Relaxed surfaces of Ag16Cu8NiP7O32 (P1)

Miller indices refer to the conventional cell with roughly a = 10.6 Å, b = 9.9 Å, c = 10.4 Å, alpha = 63.8°, beta = 101.7°, gamma = 67.8°. A slab's termination, or an adsorbate's site, needn't be the most stable one. Unless it was free, the lattice is the bulk crystal's, which may come from another functional.

A (10-1) slab (32 Ag, 16 Cu, 2 Ni, 64 O and 14 P atoms, net moment 10 μB), relaxed in r2SCAN with the first 60 atoms held:
128
Lattice="9.9256 0 0 -1.1603 10.0877 0 0 0 30.7499" pbc="T T F"
O 6.04 1.248 12.135
O 1.009 1.298 12.135
O 7.901 6.295 12.064
O 3.014 6.342 12.164
Ag -0.306 4.616 12.38
Ag 4.645 4.612 12.47
Ag 6.568 9.748 12.529
Ag 1.571 9.75 12.487
O 3.976 2.235 13.205
O 5.94 7.389 13.188
O 0.992 7.324 13.319
P 5.257 1.418 13.45
O 8.97 2.278 13.416
P 7.163 6.478 13.406
P 0.31 1.41 13.5
P 2.25 6.461 13.493
O 4.754 0.01 13.93
Cu 7.743 3.586 13.935
O 6.601 5.091 13.895
O 9.709 0.004 13.955
Cu 2.793 3.502 13.954
O 1.721 5.062 13.97
Cu -0.255 8.57 13.968
Cu 4.725 8.564 14.164
O 6.144 2.07 14.532
O 8.109 7.031 14.488
O 1.283 1.961 14.568
O 3.194 7.036 14.57
Ag -0.224 5.405 15.34
Ag 2.794 0.313 15.361
Ag 7.749 0.463 15.406
Ag 4.674 5.301 15.389
O 5.522 8.625 15.905
O 8.37 3.628 16.224
O 0.268 8.613 16.184
O 3.376 3.517 16.26
Ag 5.071 1.841 16.605
Ag 0.081 1.967 16.592
Ag 6.868 7.019 16.555
Ag 2.025 7.099 16.587
O 3.108 9.872 17.142
O 8.275 9.758 17.334
O 1.428 4.676 17.389
O 6.422 4.749 17.366
P -0.458 8.809 17.522
Ni 4.575 8.809 17.495
P 2.623 3.737 17.583
P 7.624 3.807 17.558
O 7.048 2.43 18.033
Cu 0.147 5.915 18.031
O 3.809 7.219 18.04
O 8.91 7.433 18.027
Cu 3.094 0.772 18.133
Cu 8.1 0.806 18.138
O 2.01 2.376 18.085
Cu 5.026 5.856 18.082
O 8.576 4.359 18.645
O 0.505 9.381 18.6
O 3.606 4.255 18.662
O 5.663 9.54 18.763
O 0.729 4.4 7.529
Ag 6.54 6.222 7.583
Ag 1.556 6.312 7.704
O 5.722 4.16 7.81
O 7.261 8.278 8.052
O 2.268 8.369 8.127
Ag 2.129 2.87 8.287
Ag 7.397 2.898 8.378
O 5.517 9.943 8.739
O 1.796 0.037 8.832
O 3.556 4.971 8.796
Ag -0.705 7.297 8.838
Ag 4.085 7.159 8.867
P 4.803 4.141 9.072
Ni -0.087 4.283 9.156
O 8.246 5.261 9.164
Cu 5.49 1.175 9.283
O 4.33 2.667 9.328
P 6.58 8.98 9.251
P 1.768 9.223 9.309
Cu 0.45 1.183 9.356
O 9.178 2.534 9.523
O 2.907 9.985 10.019
O 5.904 7.85 10.137
O 7.615 9.705 10.148
O 5.567 4.638 10.325
Cu 6.99 6.091 10.269
Cu 1.263 6.41 10.524
O 1.229 8.273 10.451
O 1.016 4.62 10.619
Ag 7.711 2.326 11.128
Ag 2.452 2.97 11.188
Ag -0.951 8.436 11.456
Ag 4 8.404 11.51
Ag 6.909 7.764 19.44
Ag 2.184 6.907 19.463
Ag 5.338 2.78 19.655
Ag 0.255 2.931 19.76
O 3.865 1.065 20.171
Ag 4.029 9.095 20.159
O 5.604 6.047 20.319
O 9.06 1.025 20.369
Ag -0.536 8.993 20.532
O 0.656 5.718 20.582
Ag 7.514 4.492 20.655
Ag 2.687 4.154 20.885
P 3.457 1 21.676
P 4.98 6.057 21.747
O 3.451 6.398 21.678
P 8.56 0.908 21.823
O 8.484 6.196 21.934
Cu 2.486 7.993 21.898
O 1.629 9.681 21.925
O 2.425 2.11 21.959
P 0.1 5.93 22.022
Cu 7.586 7.821 22.027
O 6.874 9.543 22.09
O 7.445 1.88 22.163
Cu 6.054 3.086 22.187
O 5.006 4.598 22.293
O 4.685 1.146 22.576
Cu 0.68 2.831 22.55
O 5.674 7.095 22.635
O 0.751 7.14 22.719
O 9.759 1.117 22.807
O 0.314 4.628 22.814
Ag 4.665 9.278 22.822
Ag -0.33 9.133 23.241

A (10-1) slab (32 Ag, 16 Cu, 2 Ni, 64 O and 14 P atoms, net moment 10 μB), relaxed in r2SCAN with the first 60 atoms held:
128
Lattice="9.9256 0 0 -1.1603 10.0877 0 0 0 30.6935" pbc="T T F"
O 3.25 1.622 12.036
O 8.288 1.669 12.135
O 0.228 6.662 12.107
O 5.123 6.712 12.107
Ag 3.808 10.03 12.352
Ag 8.759 10.026 12.442
Ag 1.916 5.075 12.501
Ag 6.845 5.077 12.459
O 1.289 2.715 13.16
O 8.09 7.649 13.177
O 6.267 2.65 13.291
P 2.512 1.805 13.378
P -0.555 6.832 13.421
O 3.159 7.692 13.388
P 7.524 1.787 13.465
P 4.424 6.824 13.471
O 1.95 0.418 13.867
O 6.995 0.388 13.942
Cu 5.019 3.897 13.94
O 3.898 5.418 13.926
O 8.868 5.424 13.902
Cu 6.907 8.916 13.926
Cu 1.932 9 13.907
Cu 0.074 3.89 14.135
O 3.458 2.357 14.46
O 8.469 2.362 14.542
O 5.397 7.375 14.54
O 0.333 7.484 14.504
Ag 5.051 0.732 15.312
Ag 6.908 5.727 15.333
Ag 0.022 0.627 15.361
Ag 1.937 5.877 15.378
O 0.87 3.951 15.877
O 5.543 3.94 16.156
O 7.49 8.931 16.231
O 2.559 9.042 16.196
Ag 2.217 2.345 16.527
Ag 7.299 2.425 16.559
Ag -0.741 7.255 16.576
Ag 4.195 7.381 16.564
O 8.382 5.199 17.114
O 1.77 0.075 17.338
O 3.624 5.084 17.306
O 6.703 0.002 17.361
Ni -0.076 4.135 17.467
P 4.817 4.135 17.493
P 1.813 9.221 17.529
P 6.737 9.151 17.555
Cu 5.421 1.241 18.003
O 9.084 2.545 18.012
O 4.258 2.759 17.999
O 1.236 7.844 18.005
Cu 0.374 1.183 18.054
Cu 2.289 6.22 18.11
Cu 7.208 6.186 18.105
O 6.124 7.79 18.057
O 5.779 4.708 18.572
O 7.72 9.669 18.633
O 2.764 9.773 18.617
O 1.012 4.866 18.735
Ag 3.854 6.436 7.59
O 4.516 8.491 7.681
Ag 6.668 0.594 7.82
O 0.019 9.234 7.831
O 3.069 4.399 8.019
O 7.678 4.257 8.15
Ag 8.734 2.426 8.398
Ag 1.576 7.891 8.438
Ag 4.626 2.655 8.471
Ag 6.451 7.952 8.459
O 9.023 0.34 8.573
O 3.897 0.589 8.778
O 0.988 5.493 8.972
P -0.885 9.541 9.004
P 2.11 4.489 9.238
O 5.935 5.665 9.322
Ni 3.803 9.275 9.274
O 1.454 3.103 9.549
P 7.104 4.681 9.493
Cu 2.499 1.462 9.578
O 8.414 8.189 9.576
Cu -0.371 6.596 9.754
O 3.047 7.817 10.147
O 1.027 0.126 10.205
Cu 4.387 6.529 10.206
Cu 6.565 1.608 10.291
O 6.541 3.446 10.282
O 8.185 5.261 10.447
O 2.966 4.921 10.467
O 5.111 9.929 10.477
Ag -0.289 3.283 11.14
Ag 4.48 3.388 11.335
Ag 6.647 8.523 11.282
Ag 1.312 8.646 11.342
Ag 2.325 3.16 19.418
Ag -0.573 8.069 19.418
Ag 7.463 2.479 19.48
Ag 4.262 8.088 19.478
O 7.878 6.479 20.135
Ag 9.384 4.521 20.237
O 5.943 1.058 20.388
O 0.776 1.557 20.374
O 3.115 6.357 20.417
Ag 1.402 10.06 20.413
Ag 4.751 4.605 20.708
Ag 6.68 9.805 20.807
O 3.779 1.977 21.332
O 0.981 7.176 21.52
O 6.057 7.552 21.483
P 7.257 6.576 21.56
P 5.226 1.487 21.706
P 0.269 1.464 21.836
P 2.387 6.558 21.768
O 6.697 5.173 21.941
O 8.823 2.159 21.985
Cu 2.795 3.459 21.998
Cu 7.702 3.609 22.008
Cu -0.144 8.564 21.979
Cu 4.658 8.589 22.202
O 8.698 10.042 22.154
O 2.081 5.146 22.4
O 5.966 2.556 22.458
O 4.99 0.179 22.552
O 8.3 7.035 22.576
O 3.188 7.423 22.735
O 1.312 1.999 22.824
Ag -0.198 5.21 22.859
Ag 2.766 0.188 23.162

A (011) slab (32 Ag, 16 Cu, 2 Ni, 64 O and 14 P atoms, net moment 10 μB), relaxed in r2SCAN with the first 73 atoms held:
128
Lattice="10.1542 0 0 -4.9085 9.4204 0 0 0 32.4617" pbc="T T F"
Cu 4.991 6.138 11.583
O 1.229 0.025 11.809
Ag 1.755 7.411 11.828
Ag -0.838 2.646 11.9
O 3.684 4.757 12.025
O -1.623 6.123 12.346
O 5.747 1.415 12.441
Ag -1.728 8.465 12.435
Ag 5.957 3.74 12.47
O 8.667 0.607 12.598
O 1.326 5.173 12.72
O 2.374 2.873 13.043
P 2.64 4.391 13.097
O 4.96 7.248 13.145
Ni 5.251 9.084 13.143
Cu 7.175 0.117 13.531
Cu -0.3 4.726 13.573
Ag 6.752 6.176 14.004
Ag 3.964 1.439 14.061
O -1.739 3.742 14.241
O 1.006 8.288 14.265
Ag 0.509 2.389 14.514
O 3.081 4.827 14.506
Ag 3.21 7.235 14.469
O 0.607 0.181 14.785
O 6.071 3.972 14.921
O -1.368 8.688 14.908
O 7.217 1.714 15.195
P 7.408 3.237 15.285
O -0.33 6.395 15.261
P -0.066 7.911 15.303
Cu 4.432 3.514 15.742
Cu -3.102 8.349 15.705
Ag 8.901 0.243 16.052
Ag 1.284 4.867 16.141
O 5.771 7.054 16.34
O 3.051 2.404 16.368
Ag 5.395 1.258 16.691
O 7.844 3.648 16.712
Ag -2.166 5.997 16.688
O 0.373 8.35 16.719
O 3.389 7.473 17.002
O 0.721 2.735 17.096
O 4.415 5.171 17.304
O 1.845 0.456 17.434
P 4.692 6.679 17.367
P 2.05 1.98 17.452
Cu -0.952 2.278 17.856
Cu 1.748 6.985 17.855
Ag 6.034 3.679 18.245
Ag -1.424 8.458 18.272
O 7.809 1.115 18.375
O 0.37 5.864 18.514
Ag 10.093 0.01 18.819
O 5.151 7.103 18.79
O 2.513 2.412 18.86
Ag 2.709 4.735 18.867
O -1.981 6.31 19.135
O 5.509 1.484 19.186
P 6.851 0.738 19.519
O -1.004 3.985 19.512
P -0.699 5.493 19.547
O 1.684 8.64 19.519
Cu 6.456 5.906 19.933
Cu 3.856 1.212 20.125
Ag 0.621 2.486 20.37
O 5.341 4.52 20.351
Ag 3.273 7.141 20.442
O -2.359 9.252 20.568
O 7.397 1.198 20.888
Ag 7.292 3.539 20.977
O -0.296 5.91 20.983
Ag -0.086 8.235 21.012
O 3.967 7.455 7.821
O 1.727 3.104 7.971
Cu 4.933 8.941 8.04
O 0.964 0.759 8.356
O -0.719 2.684 8.499
P 0.752 2.274 8.73
O 2.662 5.552 8.797
O 1.721 7.911 8.807
P 2.986 7.031 8.925
Ag 3.637 3.632 9.275
Cu 7.949 2.167 9.386
Cu 0.164 7.368 9.607
Ag -3.293 8.436 9.705
O -1.188 6.113 9.859
O 6.396 1.425 9.973
Ag 0.925 4.855 10.095
O 1.004 2.434 10.296
Ag 8.956 0.084 10.411
O 3.609 7.276 10.356
O 4.045 1.88 10.617
O 6.641 6.432 10.666
O 7.731 4.169 10.948
P 5.324 1.069 10.98
P -2.176 5.68 10.968
O 0.058 8.968 10.951
Cu 2.337 1.401 11.346
O 0.131 0.277 21.119
O 2.654 5.193 21.408
O -3.658 7.453 21.5
Ni 4.092 3.961 21.605
P -3.481 9.004 21.583
O 3.787 2.15 21.799
Cu 1.022 4.554 21.987
Cu 2.26 9.397 22.265
O -0.569 3.572 22.528
Ag 5.452 6.223 22.745
Ag -1.894 5.864 22.776
O -3.16 9.411 23.026
Ag 2.014 2.443 23.195
Ag 4.318 0.741 23.252
O 4.725 4.398 23.442
O -0.227 7.379 23.417
Ag 4.644 8.832 23.529
O 2.171 8.18 23.645
O 8.667 1.511 23.748
Ag 2.879 5.869 23.725
P -0.927 2.922 23.901
Cu 6.443 4.077 23.896
P 0.801 7.898 24.419
Ag 6.554 1.559 24.618
O 8.13 3.819 24.57
O 0.332 2.9 24.801
O 0.32 9.229 25.047
Ag 0.773 4.906 25.229
O 1.183 6.901 25.524

A (100) slab (32 Ag, 16 Cu, 2 Ni, 64 O and 14 P atoms, net moment 10 μB), relaxed in r2SCAN with the first 64 atoms held:
128
Lattice="9.9256 0 0 -4.6513 9.4044 0 0 0 31.1421" pbc="T T F"
Ag 2.257 4.046 11.639
Ag 0.004 8.707 11.609
Ag 7.211 3.932 11.747
Ag 4.875 8.649 11.665
O 1.472 0.657 12.076
O 6.511 0.675 12.149
O -0.754 5.42 12.07
O 4.216 5.438 12.088
Ag 4.534 2.207 12.348
Ag -0.457 2.155 12.463
Ag -2.735 6.827 12.481
Ag 2.194 6.863 12.503
O -1.582 8.627 13.42
P 2.086 0.416 13.506
O 0.746 3.914 13.463
P -0.228 5.116 13.516
P 4.72 5.155 13.548
O 3.387 8.589 13.518
P 7.087 0.403 13.58
O 5.607 3.892 13.576
O 2.839 1.674 13.973
O 7.833 1.65 14.087
O 0.471 6.355 14.097
O 5.502 6.38 14.054
O -1.492 4.757 14.311
O 0.891 0.118 14.417
O 3.439 4.961 14.378
O 5.884 0.101 14.492
Cu 2.255 3.682 15.106
Cu -0.163 8.334 15.097
Cu 7.206 3.657 15.188
Cu 4.884 8.349 15.174
Ag 4.136 1.543 15.954
Ag -3.067 6.235 15.994
Ag 9.165 1.533 16.069
Ag 1.747 6.175 16.116
O -1.379 7.694 16.301
O 1.184 2.893 16.452
O 6.064 2.943 16.514
O 3.721 7.598 16.493
Ag 4.108 4.418 16.806
Ag -0.843 4.494 16.855
Ag -3.164 9.014 16.918
Ag 1.679 9.081 16.865
O 2.657 1.391 17.866
O 7.572 1.464 17.903
P 1.713 2.611 17.902
O 5.242 6.133 17.899
P 4.279 7.353 17.938
P 6.626 2.678 17.961
O 0.475 5.912 17.955
Ni -0.613 7.376 17.951
O 5.005 8.611 18.433
O 2.477 3.824 18.46
O 7.364 3.934 18.469
O 0.333 8.847 18.582
O 0.455 2.333 18.738
O 5.403 2.415 18.859
O 3.086 7.044 18.855
O -2.081 7.154 19.05
Cu 4.188 0.984 19.394
Cu 1.751 5.782 19.441
Cu 6.671 5.803 19.414
Cu 9.133 1.151 19.497
Ag 4.998 5.297 7.245
O 4.617 3.219 7.342
O 5.947 7.23 7.429
Ag 7.236 0.968 7.633
Ag 2.737 2.235 7.572
O -1.009 2.515 7.61
Ag 0.315 6.946 7.795
O 2.264 7.968 7.833
Ag 5.208 9.353 7.847
O -1.698 6.274 7.982
Ag 7.397 4.163 8.076
O -2.159 8.742 8.179
P -2.752 7.333 8.376
Ag 2.422 4.707 8.801
O 1.021 1.758 8.865
P -0.162 2.762 8.887
Ag 4.225 0.169 8.987
O 0.307 4.222 8.963
Ni 5.078 3.002 9.132
P 2.828 7.667 9.242
O 3.711 6.413 9.283
O 5.888 1.346 9.444
O 3.631 8.869 9.761
O 6.066 4.344 9.893
O -3.182 7.168 9.861
O -1.006 2.485 10.157
O 3.51 2.91 10.158
O 1.59 7.426 10.187
Cu 5.406 6.035 10.634
Cu 7.467 1.408 10.682
Cu 2.504 1.541 10.794
Cu 0.395 6.122 10.776
Ag -3.367 8.758 20.112
Ag 3.716 3.616 20.372
Ag -1.264 3.656 20.419
Ag 1.339 8.387 20.441
O 7.992 0.5 20.814
O 0.716 4.955 20.843
O 5.514 5.115 20.767
O 3.15 0.465 20.961
Ag -1.063 6.618 21.016
Ag 3.55 6.472 21.261
Ag 0.77 1.846 21.42
Ag 5.92 1.862 21.379
O 7.029 3.731 22.231
P 6.119 4.973 22.225
P 8.145 0.01 22.303
O 2.186 3.547 22.321
P 1.195 4.732 22.334
O 4.524 8.263 22.359
P 3.225 0.314 22.522
O -2.988 6.234 22.539
O 2.074 8.909 22.623
O 1.899 6.004 22.848
Cu -3.506 8.025 22.81
Cu 0.692 7.456 22.904
O -0.954 8.301 22.911
O 1.772 0.419 23.041
O 4.149 1.359 23.127
Cu -0.939 2.885 23.096
Cu 4.113 3.208 23.06
O -0.046 4.48 23.19
O 4.929 4.871 23.184
O 8.521 1.132 23.255
